Relaxed structures from a DFT study of atomic H adsorbed on Ir(111) precovered with 23.6 B per nm²

They can include metastable forms and reference structures, such as a clean host or a free molecule. Learned potentials proposed many of the starting structures, and made any amorphous part.

A slab (B38Ir150), relaxed in rev-vdW-DF2 with the first 100 atoms held:
188
Lattice="13.643 0 0 -6.8215 11.8152 0 0 0 27.5" pbc="T T F"
Ir 1.364 0.788 6
Ir 4.093 0.788 6
Ir 6.821 0.788 6
Ir 9.55 0.788 6
Ir 12.279 0.788 6
Ir 0 3.151 6
Ir 2.729 3.151 6
Ir 5.457 3.151 6
Ir 8.186 3.151 6
Ir 10.914 3.151 6
Ir -1.364 5.514 6
Ir 1.364 5.514 6
Ir 4.093 5.514 6
Ir 6.822 5.514 6
Ir 9.55 5.514 6
Ir -2.729 7.877 6
Ir 0 7.877 6
Ir 2.729 7.877 6
Ir 5.457 7.877 6
Ir 8.186 7.877 6
Ir -4.093 10.24 6
Ir -1.364 10.24 6
Ir 1.364 10.24 6
Ir 4.093 10.24 6
Ir 6.822 10.24 6
Ir 0 0 8.228
Ir 2.729 0 8.228
Ir 5.457 0 8.228
Ir 8.186 0 8.228
Ir 10.914 0 8.228
Ir -1.364 2.363 8.228
Ir 1.364 2.363 8.228
Ir 4.093 2.363 8.228
Ir 6.822 2.363 8.228
Ir 9.55 2.363 8.228
Ir -2.729 4.726 8.228
Ir 0 4.726 8.228
Ir 2.729 4.726 8.228
Ir 5.457 4.726 8.228
Ir 8.186 4.726 8.228
Ir -4.093 7.089 8.228
Ir -1.364 7.089 8.228
Ir 1.364 7.089 8.228
Ir 4.093 7.089 8.228
Ir 6.821 7.089 8.228
Ir -5.457 9.452 8.228
Ir -2.729 9.452 8.228
Ir 0 9.452 8.228
Ir 2.729 9.452 8.228
Ir 5.457 9.452 8.228
Ir 0 1.575 10.456
Ir 2.729 1.575 10.456
Ir 5.457 1.575 10.456
Ir 8.186 1.575 10.456
Ir 10.914 1.575 10.456
Ir -1.364 3.938 10.456
Ir 1.364 3.938 10.456
Ir 4.093 3.938 10.456
Ir 6.822 3.938 10.456
Ir 9.55 3.938 10.456
Ir -2.729 6.301 10.456
Ir 0 6.301 10.456
Ir 2.729 6.301 10.456
Ir 5.457 6.301 10.456
Ir 8.186 6.301 10.456
Ir -4.093 8.665 10.456
Ir -1.364 8.665 10.456
Ir 1.364 8.665 10.456
Ir 4.093 8.665 10.456
Ir 6.821 8.665 10.456
Ir -5.457 11.027 10.456
Ir -2.729 11.027 10.456
Ir 0 11.027 10.456
Ir 2.729 11.027 10.456
Ir 5.457 11.027 10.456
Ir 1.364 0.788 12.684
Ir 4.093 0.788 12.684
Ir 6.821 0.788 12.684
Ir 9.55 0.788 12.684
Ir 12.279 0.788 12.684
Ir 0 3.151 12.684
Ir 2.729 3.151 12.684
Ir 5.457 3.151 12.684
Ir 8.186 3.151 12.684
Ir 10.914 3.151 12.684
Ir -1.364 5.514 12.684
Ir 1.364 5.514 12.684
Ir 4.093 5.514 12.684
Ir 6.822 5.514 12.684
Ir 9.55 5.514 12.684
Ir -2.729 7.877 12.684
Ir 0 7.877 12.684
Ir 2.729 7.877 12.684
Ir 5.457 7.877 12.684
Ir 8.186 7.877 12.684
Ir -4.093 10.24 12.684
Ir -1.364 10.24 12.684
Ir 1.364 10.24 12.684
Ir 4.093 10.24 12.684
Ir 6.822 10.24 12.684
Ir 0.013 0.002 14.87
Ir 2.737 0.012 14.901
Ir 8.177 0 14.899
Ir 10.918 0.004 14.885
Ir 12.26 2.332 14.896
Ir 4.079 2.364 14.879
Ir 6.814 2.357 14.883
Ir 9.55 2.36 14.937
Ir -0.003 4.721 14.871
Ir 2.721 4.71 14.934
Ir 5.455 4.734 14.87
Ir 8.189 4.741 14.928
Ir 10.894 4.709 14.881
Ir -1.371 7.085 14.911
Ir 1.375 7.083 14.872
Ir 4.087 7.107 14.886
Ir 6.845 7.094 14.869
Ir 9.549 7.08 14.907
Ir 2.721 9.432 14.886
Ir 8.192 9.428 14.891
Ir -2.71 9.456 14.926
Ir -0.022 9.456 14.918
Ir 5.461 9.454 14.905
Ir -1.356 11.799 14.899
Ir 1.369 2.37 14.989
Ir 5.442 1.622 17.029
Ir -1.34 3.846 17.047
Ir 5.463 6.392 17.037
Ir 2.77 10.995 17.045
Ir 0.041 6.29 17.079
Ir -4.071 8.726 17.121
Ir 1.366 8.657 17.086
Ir -5.466 11.027 17.085
Ir 5.481 11.042 17.08
Ir 8.188 1.587 17.235
Ir 6.779 3.98 17.184
Ir -2.637 6.21 17.191
Ir 2.785 6.352 17.155
Ir 0.001 1.566 17.327
Ir 4.042 3.946 17.269
Ir 9.442 3.883 17.297
Ir 6.829 8.727 17.298
Ir -2.74 11.056 17.299
Ir 2.714 1.598 17.357
Ir 1.361 3.994 17.391
Ir 8.249 6.361 17.391
Ir -1.391 8.598 17.441
Ir 4.072 8.709 17.412
Ir 10.948 1.467 17.522
Ir 0.005 11.033 17.467
B 10.898 4.494 18.482
B 5.37 4.846 18.517
B -3.836 7.216 18.54
B 5.441 0.207 18.617
B 6.791 7.172 18.63
B 1.589 11.789 18.56
B 1.274 0.715 18.667
B -1.272 2.453 18.746
B 0.138 9.386 18.679
B 6.964 2.588 18.828
B 5.38 9.888 18.848
B 0.024 5.03 18.895
B 6.996 10.231 18.864
B 7.945 4.144 19.037
B 4.069 7.117 18.967
B -3.816 10.146 19.01
B 3.808 2.669 19.056
B 8.743 2.691 19.131
B 2.739 3.885 19.145
B 7.026 5.498 19.141
B -3.102 8.691 19.097
B 3.248 11.51 19.089
B 2.891 0.115 19.165
B 9.52 1.281 19.197
B 5.515 1.879 19.224
B 0.699 6.565 19.219
B 2.407 6.843 19.223
B -1.314 4.017 19.329
B 1.737 5.192 19.31
B -1.785 5.644 19.258
B 5.502 6.309 19.323
B 1.262 8.233 19.256
B -2.11 7.291 19.391
B -0.453 7.894 19.353
B 2.96 8.488 19.441
B 3.82 9.939 19.443
B -5.3 10.997 19.38
B 4.172 1.046 19.554

A slab (B38Ir150), relaxed in rev-vdW-DF2 with the first 100 atoms held:
188
Lattice="13.643 0 0 -6.8215 11.8152 0 0 0 27.5" pbc="T T F"
Ir 1.364 0.788 6
Ir 4.093 0.788 6
Ir 6.821 0.788 6
Ir 9.55 0.788 6
Ir 12.279 0.788 6
Ir 0 3.151 6
Ir 2.729 3.151 6
Ir 5.457 3.151 6
Ir 8.186 3.151 6
Ir 10.914 3.151 6
Ir -1.364 5.514 6
Ir 1.364 5.514 6
Ir 4.093 5.514 6
Ir 6.822 5.514 6
Ir 9.55 5.514 6
Ir -2.729 7.877 6
Ir 0 7.877 6
Ir 2.729 7.877 6
Ir 5.457 7.877 6
Ir 8.186 7.877 6
Ir -4.093 10.24 6
Ir -1.364 10.24 6
Ir 1.364 10.24 6
Ir 4.093 10.24 6
Ir 6.822 10.24 6
Ir 0 0 8.228
Ir 2.729 0 8.228
Ir 5.457 0 8.228
Ir 8.186 0 8.228
Ir 10.914 0 8.228
Ir -1.364 2.363 8.228
Ir 1.364 2.363 8.228
Ir 4.093 2.363 8.228
Ir 6.822 2.363 8.228
Ir 9.55 2.363 8.228
Ir -2.729 4.726 8.228
Ir 0 4.726 8.228
Ir 2.729 4.726 8.228
Ir 5.457 4.726 8.228
Ir 8.186 4.726 8.228
Ir -4.093 7.089 8.228
Ir -1.364 7.089 8.228
Ir 1.364 7.089 8.228
Ir 4.093 7.089 8.228
Ir 6.821 7.089 8.228
Ir -5.457 9.452 8.228
Ir -2.729 9.452 8.228
Ir 0 9.452 8.228
Ir 2.729 9.452 8.228
Ir 5.457 9.452 8.228
Ir 0 1.575 10.456
Ir 2.729 1.575 10.456
Ir 5.457 1.575 10.456
Ir 8.186 1.575 10.456
Ir 10.914 1.575 10.456
Ir -1.364 3.938 10.456
Ir 1.364 3.938 10.456
Ir 4.093 3.938 10.456
Ir 6.822 3.938 10.456
Ir 9.55 3.938 10.456
Ir -2.729 6.301 10.456
Ir 0 6.301 10.456
Ir 2.729 6.301 10.456
Ir 5.457 6.301 10.456
Ir 8.186 6.301 10.456
Ir -4.093 8.665 10.456
Ir -1.364 8.665 10.456
Ir 1.364 8.665 10.456
Ir 4.093 8.665 10.456
Ir 6.821 8.665 10.456
Ir -5.457 11.027 10.456
Ir -2.729 11.027 10.456
Ir 0 11.027 10.456
Ir 2.729 11.027 10.456
Ir 5.457 11.027 10.456
Ir 1.364 0.788 12.684
Ir 4.093 0.788 12.684
Ir 6.821 0.788 12.684
Ir 9.55 0.788 12.684
Ir 12.279 0.788 12.684
Ir 0 3.151 12.684
Ir 2.729 3.151 12.684
Ir 5.457 3.151 12.684
Ir 8.186 3.151 12.684
Ir 10.914 3.151 12.684
Ir -1.364 5.514 12.684
Ir 1.364 5.514 12.684
Ir 4.093 5.514 12.684
Ir 6.822 5.514 12.684
Ir 9.55 5.514 12.684
Ir -2.729 7.877 12.684
Ir 0 7.877 12.684
Ir 2.729 7.877 12.684
Ir 5.457 7.877 12.684
Ir 8.186 7.877 12.684
Ir -4.093 10.24 12.684
Ir -1.364 10.24 12.684
Ir 1.364 10.24 12.684
Ir 4.093 10.24 12.684
Ir 6.822 10.24 12.684
Ir 0.018 0.005 14.925
Ir 2.726 0.001 14.929
Ir 10.923 0.013 14.87
Ir 1.359 2.362 14.912
Ir 4.079 2.362 14.879
Ir 6.827 2.366 14.884
Ir 9.54 2.369 14.934
Ir 12.269 2.362 14.91
Ir -0.016 4.723 14.885
Ir 2.725 4.723 14.893
Ir 5.442 4.731 14.86
Ir 8.191 4.728 14.949
Ir 10.916 4.715 14.931
Ir -1.347 7.074 14.873
Ir 1.363 7.098 14.932
Ir 4.075 7.096 14.861
Ir 6.834 7.091 14.868
Ir 2.721 9.446 14.894
Ir -5.446 9.46 14.883
Ir -2.711 9.462 14.893
Ir 0.02 9.455 14.922
Ir 5.466 9.459 14.883
Ir -1.347 11.81 14.883
Ir 1.363 11.804 14.89
Ir 9.559 7.064 14.95
Ir 5.472 1.599 17.035
Ir 5.401 6.362 17.022
Ir 10.922 1.566 17.103
Ir 1.329 3.911 17.106
Ir -1.346 8.65 17.081
Ir 6.809 8.675 17.103
Ir 2.772 11.036 17.054
Ir 5.447 10.982 17.115
Ir 2.727 1.574 17.216
Ir 6.734 3.972 17.213
Ir -2.757 6.302 17.177
Ir 0.028 6.33 17.237
Ir 2.689 6.285 17.182
Ir -4.031 8.658 17.178
Ir 4.085 8.673 17.154
Ir 0.025 1.518 17.339
Ir 8.185 1.593 17.257
Ir -1.452 3.945 17.33
Ir 4.004 3.942 17.264
Ir 8.151 6.326 17.333
Ir -2.693 11.023 17.26
Ir 9.412 3.935 17.449
Ir -5.405 11.037 17.361
Ir 0.077 10.991 17.404
Ir 1.425 8.651 17.538
B 5.282 4.861 18.525
B 5.541 0.102 18.594
B 6.689 11.636 18.635
B 1.597 11.78 18.618
B 12.18 2.238 18.742
B 10.658 4.763 18.737
B -1.448 7.206 18.71
B 8.296 8.02 18.677
B 6.74 2.442 18.775
B -0.014 3.186 18.781
B 4.009 7.103 18.772
B -0.1 9.378 18.781
B 3.852 2.4 18.907
B 2.571 3.42 18.904
B -2.989 9.543 18.941
B 1.347 5.887 19.007
B 6.863 7.221 18.989
B -4.837 9.655 18.967
B 3.866 0.626 19.099
B 7.837 4.08 19.118
B -0.215 5.032 19.06
B 6.888 5.418 19.114
B 2.22 7.266 19.106
B 3.172 8.666 19.1
B -3.937 11.104 19.08
B 3.272 11.522 19.147
B 8.498 2.579 19.213
B 5.317 1.621 19.298
B -1.778 5.644 19.305
B 5.437 6.356 19.297
B -1.54 8.781 19.348
B 5.047 11.473 19.34
B 11.063 1.174 19.35
B 1.206 4.183 19.4
B 7.132 8.953 19.363
B 4.128 10.014 19.373
B 5.917 10.081 19.411
B 9.362 1.219 19.466

A slab (B38Ir150), relaxed in rev-vdW-DF2 with the first 100 atoms held:
188
Lattice="13.643 0 0 -6.8215 11.8152 0 0 0 27.5" pbc="T T F"
Ir 1.364 0.788 6
Ir 4.093 0.788 6
Ir 6.821 0.788 6
Ir 9.55 0.788 6
Ir 12.279 0.788 6
Ir 0 3.151 6
Ir 2.729 3.151 6
Ir 5.457 3.151 6
Ir 8.186 3.151 6
Ir 10.914 3.151 6
Ir -1.364 5.514 6
Ir 1.364 5.514 6
Ir 4.093 5.514 6
Ir 6.822 5.514 6
Ir 9.55 5.514 6
Ir -2.729 7.877 6
Ir 0 7.877 6
Ir 2.729 7.877 6
Ir 5.457 7.877 6
Ir 8.186 7.877 6
Ir -4.093 10.24 6
Ir -1.364 10.24 6
Ir 1.364 10.24 6
Ir 4.093 10.24 6
Ir 6.822 10.24 6
Ir 0 0 8.228
Ir 2.729 0 8.228
Ir 5.457 0 8.228
Ir 8.186 0 8.228
Ir 10.914 0 8.228
Ir -1.364 2.363 8.228
Ir 1.364 2.363 8.228
Ir 4.093 2.363 8.228
Ir 6.822 2.363 8.228
Ir 9.55 2.363 8.228
Ir -2.729 4.726 8.228
Ir 0 4.726 8.228
Ir 2.729 4.726 8.228
Ir 5.457 4.726 8.228
Ir 8.186 4.726 8.228
Ir -4.093 7.089 8.228
Ir -1.364 7.089 8.228
Ir 1.364 7.089 8.228
Ir 4.093 7.089 8.228
Ir 6.821 7.089 8.228
Ir -5.457 9.452 8.228
Ir -2.729 9.452 8.228
Ir 0 9.452 8.228
Ir 2.729 9.452 8.228
Ir 5.457 9.452 8.228
Ir 0 1.575 10.456
Ir 2.729 1.575 10.456
Ir 5.457 1.575 10.456
Ir 8.186 1.575 10.456
Ir 10.914 1.575 10.456
Ir -1.364 3.938 10.456
Ir 1.364 3.938 10.456
Ir 4.093 3.938 10.456
Ir 6.822 3.938 10.456
Ir 9.55 3.938 10.456
Ir -2.729 6.301 10.456
Ir 0 6.301 10.456
Ir 2.729 6.301 10.456
Ir 5.457 6.301 10.456
Ir 8.186 6.301 10.456
Ir -4.093 8.665 10.456
Ir -1.364 8.665 10.456
Ir 1.364 8.665 10.456
Ir 4.093 8.665 10.456
Ir 6.821 8.665 10.456
Ir -5.457 11.027 10.456
Ir -2.729 11.027 10.456
Ir 0 11.027 10.456
Ir 2.729 11.027 10.456
Ir 5.457 11.027 10.456
Ir 1.364 0.788 12.684
Ir 4.093 0.788 12.684
Ir 6.821 0.788 12.684
Ir 9.55 0.788 12.684
Ir 12.279 0.788 12.684
Ir 0 3.151 12.684
Ir 2.729 3.151 12.684
Ir 5.457 3.151 12.684
Ir 8.186 3.151 12.684
Ir 10.914 3.151 12.684
Ir -1.364 5.514 12.684
Ir 1.364 5.514 12.684
Ir 4.093 5.514 12.684
Ir 6.822 5.514 12.684
Ir 9.55 5.514 12.684
Ir -2.729 7.877 12.684
Ir 0 7.877 12.684
Ir 2.729 7.877 12.684
Ir 5.457 7.877 12.684
Ir 8.186 7.877 12.684
Ir -4.093 10.24 12.684
Ir -1.364 10.24 12.684
Ir 1.364 10.24 12.684
Ir 4.093 10.24 12.684
Ir 6.822 10.24 12.684
Ir 0.023 0 14.941
Ir 2.727 0.008 14.931
Ir 5.479 0.004 14.871
Ir 10.918 0.014 14.875
Ir 1.365 2.353 14.915
Ir 4.083 2.362 14.879
Ir 6.833 2.365 14.887
Ir 9.54 2.373 14.924
Ir 12.269 2.356 14.893
Ir -0.013 4.726 14.89
Ir 2.727 4.72 14.893
Ir 5.446 4.73 14.862
Ir 8.2 4.729 14.949
Ir 10.905 4.727 14.926
Ir -4.087 7.082 14.897
Ir -1.35 7.08 14.894
Ir 1.367 7.1 14.93
Ir 4.079 7.098 14.858
Ir 6.844 7.085 14.858
Ir 2.718 9.443 14.897
Ir 5.471 9.449 14.898
Ir -5.455 9.452 14.902
Ir -2.708 9.467 14.901
Ir 0.013 9.459 14.941
Ir 1.359 11.806 14.894
Ir 5.476 1.607 17.029
Ir 5.404 6.359 17.015
Ir 10.907 1.573 17.083
Ir 1.353 3.888 17.098
Ir -1.352 8.625 17.129
Ir -4.05 8.695 17.113
Ir 2.741 11.038 17.061
Ir 5.408 10.99 17.116
Ir -1.405 3.913 17.243
Ir 6.755 3.967 17.204
Ir -2.673 6.296 17.194
Ir 0.029 6.281 17.171
Ir 2.702 6.283 17.191
Ir 4.07 8.674 17.154
Ir 6.811 8.686 17.18
Ir -2.702 11.044 17.178
Ir 2.698 1.556 17.322
Ir 8.182 1.596 17.286
Ir 4.016 3.934 17.263
Ir 8.166 6.316 17.303
Ir 0.013 1.514 17.362
Ir -5.431 10.978 17.364
Ir 9.455 3.938 17.494
Ir 0.047 10.961 17.45
Ir 1.401 8.632 17.56
B 5.319 4.838 18.527
B -4.057 7.156 18.528
B 5.518 0.107 18.593
B 6.747 7.186 18.585
B 1.558 11.772 18.637
B 12.161 2.258 18.734
B 10.859 4.705 18.717
B 6.642 11.64 18.662
B 6.768 2.493 18.799
B -0.057 3.231 18.788
B 4.003 7.118 18.804
B -0.196 9.297 18.789
B 3.885 2.476 18.925
B 2.537 3.42 18.905
B 1.328 5.919 18.985
B -3.934 11.311 19
B 3.963 0.703 19.122
B 7.843 4.146 19.111
B -0.249 5.127 19.078
B 6.944 5.514 19.14
B 2.218 7.285 19.108
B 3.182 8.691 19.108
B 7.338 9.589 19.101
B 8.522 2.659 19.217
B -3.446 8.625 19.236
B 3.222 11.555 19.155
B 10.985 1.239 19.315
B 5.36 1.674 19.292
B 5.428 6.344 19.287
B -1.596 8.603 19.253
B -4.666 9.803 19.284
B 4.954 11.566 19.324
B 9.291 1.249 19.443
B 1.172 4.217 19.378
B -2.593 7.183 19.428
B 4.128 10.048 19.418
B -1.753 5.76 19.5
B 5.882 10.253 19.471

A slab (B38Ir150), relaxed in rev-vdW-DF2 with the first 100 atoms held:
188
Lattice="13.643 0 0 -6.8215 11.8152 0 0 0 27.5" pbc="T T F"
Ir 1.364 0.788 6
Ir 4.093 0.788 6
Ir 6.821 0.788 6
Ir 9.55 0.788 6
Ir 12.279 0.788 6
Ir 0 3.151 6
Ir 2.729 3.151 6
Ir 5.457 3.151 6
Ir 8.186 3.151 6
Ir 10.914 3.151 6
Ir -1.364 5.514 6
Ir 1.364 5.514 6
Ir 4.093 5.514 6
Ir 6.822 5.514 6
Ir 9.55 5.514 6
Ir -2.729 7.877 6
Ir 0 7.877 6
Ir 2.729 7.877 6
Ir 5.457 7.877 6
Ir 8.186 7.877 6
Ir -4.093 10.24 6
Ir -1.364 10.24 6
Ir 1.364 10.24 6
Ir 4.093 10.24 6
Ir 6.822 10.24 6
Ir 0 0 8.228
Ir 2.729 0 8.228
Ir 5.457 0 8.228
Ir 8.186 0 8.228
Ir 10.914 0 8.228
Ir -1.364 2.363 8.228
Ir 1.364 2.363 8.228
Ir 4.093 2.363 8.228
Ir 6.822 2.363 8.228
Ir 9.55 2.363 8.228
Ir -2.729 4.726 8.228
Ir 0 4.726 8.228
Ir 2.729 4.726 8.228
Ir 5.457 4.726 8.228
Ir 8.186 4.726 8.228
Ir -4.093 7.089 8.228
Ir -1.364 7.089 8.228
Ir 1.364 7.089 8.228
Ir 4.093 7.089 8.228
Ir 6.821 7.089 8.228
Ir -5.457 9.452 8.228
Ir -2.729 9.452 8.228
Ir 0 9.452 8.228
Ir 2.729 9.452 8.228
Ir 5.457 9.452 8.228
Ir 0 1.575 10.456
Ir 2.729 1.575 10.456
Ir 5.457 1.575 10.456
Ir 8.186 1.575 10.456
Ir 10.914 1.575 10.456
Ir -1.364 3.938 10.456
Ir 1.364 3.938 10.456
Ir 4.093 3.938 10.456
Ir 6.822 3.938 10.456
Ir 9.55 3.938 10.456
Ir -2.729 6.301 10.456
Ir 0 6.301 10.456
Ir 2.729 6.301 10.456
Ir 5.457 6.301 10.456
Ir 8.186 6.301 10.456
Ir -4.093 8.665 10.456
Ir -1.364 8.665 10.456
Ir 1.364 8.665 10.456
Ir 4.093 8.665 10.456
Ir 6.821 8.665 10.456
Ir -5.457 11.027 10.456
Ir -2.729 11.027 10.456
Ir 0 11.027 10.456
Ir 2.729 11.027 10.456
Ir 5.457 11.027 10.456
Ir 1.364 0.788 12.684
Ir 4.093 0.788 12.684
Ir 6.821 0.788 12.684
Ir 9.55 0.788 12.684
Ir 12.279 0.788 12.684
Ir 0 3.151 12.684
Ir 2.729 3.151 12.684
Ir 5.457 3.151 12.684
Ir 8.186 3.151 12.684
Ir 10.914 3.151 12.684
Ir -1.364 5.514 12.684
Ir 1.364 5.514 12.684
Ir 4.093 5.514 12.684
Ir 6.822 5.514 12.684
Ir 9.55 5.514 12.684
Ir -2.729 7.877 12.684
Ir 0 7.877 12.684
Ir 2.729 7.877 12.684
Ir 5.457 7.877 12.684
Ir 8.186 7.877 12.684
Ir -4.093 10.24 12.684
Ir -1.364 10.24 12.684
Ir 1.364 10.24 12.684
Ir 4.093 10.24 12.684
Ir 6.822 10.24 12.684
Ir 2.727 0 14.915
Ir 5.491 0.002 14.851
Ir 10.921 0.012 14.882
Ir 1.371 2.359 14.898
Ir 4.095 2.358 14.877
Ir 6.844 2.358 14.897
Ir 9.54 2.375 14.93
Ir 12.263 2.363 14.894
Ir -0.024 4.738 14.88
Ir 2.719 4.707 14.886
Ir 5.454 4.722 14.865
Ir 10.887 4.734 14.912
Ir -1.362 7.093 14.896
Ir 1.361 7.099 14.911
Ir 4.09 7.096 14.868
Ir 6.835 7.091 14.877
Ir 9.546 7.086 14.9
Ir 2.721 9.438 14.899
Ir -2.714 9.462 14.881
Ir 5.46 9.46 14.915
Ir 8.16 9.45 14.929
Ir -6.816 11.804 14.921
Ir 1.37 11.8 14.903
Ir 8.193 4.738 14.962
Ir 0.007 9.455 14.964
Ir 5.494 1.594 17.033
Ir 5.433 6.335 17.028
Ir 10.958 1.606 17.13
Ir 1.379 3.898 17.091
Ir 0.017 6.262 17.144
Ir 2.738 6.252 17.111
Ir -4.092 8.708 17.082
Ir 2.778 10.991 17.058
Ir -2.677 11.052 17.14
Ir 0.052 1.549 17.181
Ir -1.354 3.919 17.173
Ir 4.045 3.917 17.242
Ir 6.796 3.939 17.237
Ir -2.679 6.294 17.202
Ir -1.382 8.626 17.172
Ir 5.462 11.073 17.21
Ir 8.216 1.546 17.316
Ir 4.041 8.646 17.269
Ir 6.813 8.722 17.314
Ir -5.416 11.006 17.293
Ir 2.723 1.554 17.352
Ir 9.487 3.921 17.421
Ir 8.192 6.342 17.374
Ir 0.064 10.94 17.449
Ir 1.366 8.566 17.47
B 5.339 4.786 18.534
B 5.503 0.083 18.59
B 6.731 7.154 18.648
B -4 7.253 18.587
B 5.402 9.5 18.607
B 1.591 11.692 18.632
B 10.885 4.662 18.666
B 6.841 2.409 18.824
B 3.958 6.995 18.798
B -0.118 9.277 18.771
B -3.811 10.376 18.809
B 3.945 2.508 18.941
B -0.276 3.2 18.909
B 2.514 3.349 18.88
B 1.207 5.711 18.925
B 3.876 0.549 18.984
B 11.265 0.752 19.035
B -0.385 5.002 19.027
B 2.136 6.994 19.036
B 0.623 0.473 19.061
B -0.919 1.733 19.084
B 7.87 4.064 19.146
B 6.972 5.45 19.148
B -3.216 8.81 19.074
B 2.208 0.105 19.157
B 9.555 1.236 19.163
B 8.726 2.654 19.184
B 2.823 8.432 19.175
B 3.143 11.367 19.235
B 5.344 1.641 19.294
B 1.085 4.087 19.345
B 5.419 6.277 19.302
B -1.458 8.564 19.334
B 3.695 9.736 19.373
B -1.853 5.768 19.487
B -2.556 7.285 19.513
B 4.886 10.865 19.529
B 12.753 0.222 19.761

A slab (B38HIr150), relaxed in rev-vdW-DF2 with the first 100 atoms held:
189
Lattice="13.643 0 0 -6.8215 11.8152 0 0 0 27.5" pbc="T T F"
Ir 1.364 0.788 6
Ir 4.093 0.788 6
Ir 6.821 0.788 6
Ir 9.55 0.788 6
Ir 12.279 0.788 6
Ir 0 3.151 6
Ir 2.729 3.151 6
Ir 5.457 3.151 6
Ir 8.186 3.151 6
Ir 10.914 3.151 6
Ir -1.364 5.514 6
Ir 1.364 5.514 6
Ir 4.093 5.514 6
Ir 6.822 5.514 6
Ir 9.55 5.514 6
Ir -2.729 7.877 6
Ir 0 7.877 6
Ir 2.729 7.877 6
Ir 5.457 7.877 6
Ir 8.186 7.877 6
Ir -4.093 10.24 6
Ir -1.364 10.24 6
Ir 1.364 10.24 6
Ir 4.093 10.24 6
Ir 6.822 10.24 6
Ir 0 0 8.228
Ir 2.729 0 8.228
Ir 5.457 0 8.228
Ir 8.186 0 8.228
Ir 10.914 0 8.228
Ir -1.364 2.363 8.228
Ir 1.364 2.363 8.228
Ir 4.093 2.363 8.228
Ir 6.822 2.363 8.228
Ir 9.55 2.363 8.228
Ir -2.729 4.726 8.228
Ir 0 4.726 8.228
Ir 2.729 4.726 8.228
Ir 5.457 4.726 8.228
Ir 8.186 4.726 8.228
Ir -4.093 7.089 8.228
Ir -1.364 7.089 8.228
Ir 1.364 7.089 8.228
Ir 4.093 7.089 8.228
Ir 6.821 7.089 8.228
Ir -5.457 9.452 8.228
Ir -2.729 9.452 8.228
Ir 0 9.452 8.228
Ir 2.729 9.452 8.228
Ir 5.457 9.452 8.228
Ir 0 1.575 10.456
Ir 2.729 1.575 10.456
Ir 5.457 1.575 10.456
Ir 8.186 1.575 10.456
Ir 10.914 1.575 10.456
Ir -1.364 3.938 10.456
Ir 1.364 3.938 10.456
Ir 4.093 3.938 10.456
Ir 6.822 3.938 10.456
Ir 9.55 3.938 10.456
Ir -2.729 6.301 10.456
Ir 0 6.301 10.456
Ir 2.729 6.301 10.456
Ir 5.457 6.301 10.456
Ir 8.186 6.301 10.456
Ir -4.093 8.665 10.456
Ir -1.364 8.665 10.456
Ir 1.364 8.665 10.456
Ir 4.093 8.665 10.456
Ir 6.821 8.665 10.456
Ir -5.457 11.027 10.456
Ir -2.729 11.027 10.456
Ir 0 11.027 10.456
Ir 2.729 11.027 10.456
Ir 5.457 11.027 10.456
Ir 1.364 0.788 12.684
Ir 4.093 0.788 12.684
Ir 6.821 0.788 12.684
Ir 9.55 0.788 12.684
Ir 12.279 0.788 12.684
Ir 0 3.151 12.684
Ir 2.729 3.151 12.684
Ir 5.457 3.151 12.684
Ir 8.186 3.151 12.684
Ir 10.914 3.151 12.684
Ir -1.364 5.514 12.684
Ir 1.364 5.514 12.684
Ir 4.093 5.514 12.684
Ir 6.822 5.514 12.684
Ir 9.55 5.514 12.684
Ir -2.729 7.877 12.684
Ir 0 7.877 12.684
Ir 2.729 7.877 12.684
Ir 5.457 7.877 12.684
Ir 8.186 7.877 12.684
Ir -4.093 10.24 12.684
Ir -1.364 10.24 12.684
Ir 1.364 10.24 12.684
Ir 4.093 10.24 12.684
Ir 6.822 10.24 12.684
Ir 5.436 4.733 14.847
Ir 0.021 0.005 14.921
Ir 2.732 0.006 14.926
Ir 5.477 0.003 14.927
Ir 10.924 0.008 14.866
Ir 1.36 2.362 14.908
Ir 4.098 2.36 14.912
Ir 6.819 2.364 14.888
Ir 9.552 2.363 14.915
Ir 12.274 2.363 14.906
Ir -0.016 4.722 14.886
Ir 2.726 4.726 14.892
Ir 8.194 4.731 14.931
Ir 10.916 4.711 14.935
Ir -1.347 7.075 14.874
Ir 1.359 7.098 14.93
Ir 4.071 7.099 14.86
Ir 6.83 7.096 14.864
Ir 9.561 7.062 14.945
Ir 2.719 9.446 14.892
Ir -5.447 9.462 14.878
Ir -2.711 9.461 14.893
Ir 0.019 9.455 14.929
Ir 5.463 9.459 14.878
Ir 1.355 11.802 14.887
Ir 5.391 6.383 17.026
Ir 10.939 1.561 17.102
Ir 1.33 3.911 17.103
Ir 6.743 4.051 17.127
Ir -1.347 8.653 17.088
Ir 6.806 8.673 17.087
Ir 2.774 11.027 17.059
Ir 5.445 10.981 17.106
Ir 2.72 1.558 17.208
Ir 5.487 1.632 17.232
Ir 8.243 1.562 17.161
Ir 3.988 3.951 17.247
Ir -2.753 6.299 17.174
Ir 0.027 6.331 17.24
Ir 2.682 6.295 17.181
Ir -4.035 8.648 17.166
Ir 4.078 8.678 17.163
Ir 0.034 1.512 17.337
Ir -1.446 3.94 17.335
Ir 8.162 6.335 17.308
Ir -5.423 11.016 17.336
Ir -2.716 11.021 17.271
Ir 0.063 11 17.436
Ir 9.413 3.933 17.459
Ir 1.415 8.659 17.549
B 6.921 2.513 18.487
B 5.258 4.869 18.499
B 6.691 11.625 18.627
B 1.605 11.799 18.615
B 5.469 0.032 18.654
B 12.193 2.229 18.743
B 10.667 4.765 18.737
B -1.449 7.202 18.71
B 8.279 7.981 18.665
B 0.001 3.178 18.778
B 3.993 7.104 18.779
B -0.117 9.386 18.799
B 3.807 2.296 18.883
B 2.604 3.425 18.892
B -3.005 9.515 18.93
B 1.35 5.881 19.009
B 6.852 7.183 19
B -4.88 9.594 18.95
B 3.709 0.537 19.113
B 8.553 2.568 19.134
B 7.804 4.054 19.065
B -0.201 5.018 19.064
B 6.853 5.394 19.124
B 2.206 7.267 19.108
B 3.155 8.667 19.105
B -4.034 11.021 19.098
B 3.286 11.524 19.144
B -1.762 5.633 19.306
B 5.415 6.348 19.299
B 5.06 11.457 19.337
B 11.084 1.164 19.365
B 1.228 4.172 19.392
B -1.552 8.77 19.356
B 7.104 8.902 19.356
B 4.122 10.008 19.364
B 5.912 10.053 19.397
B 9.387 1.213 19.493
B 5.145 1.442 19.532
H 5.725 1.785 20.525
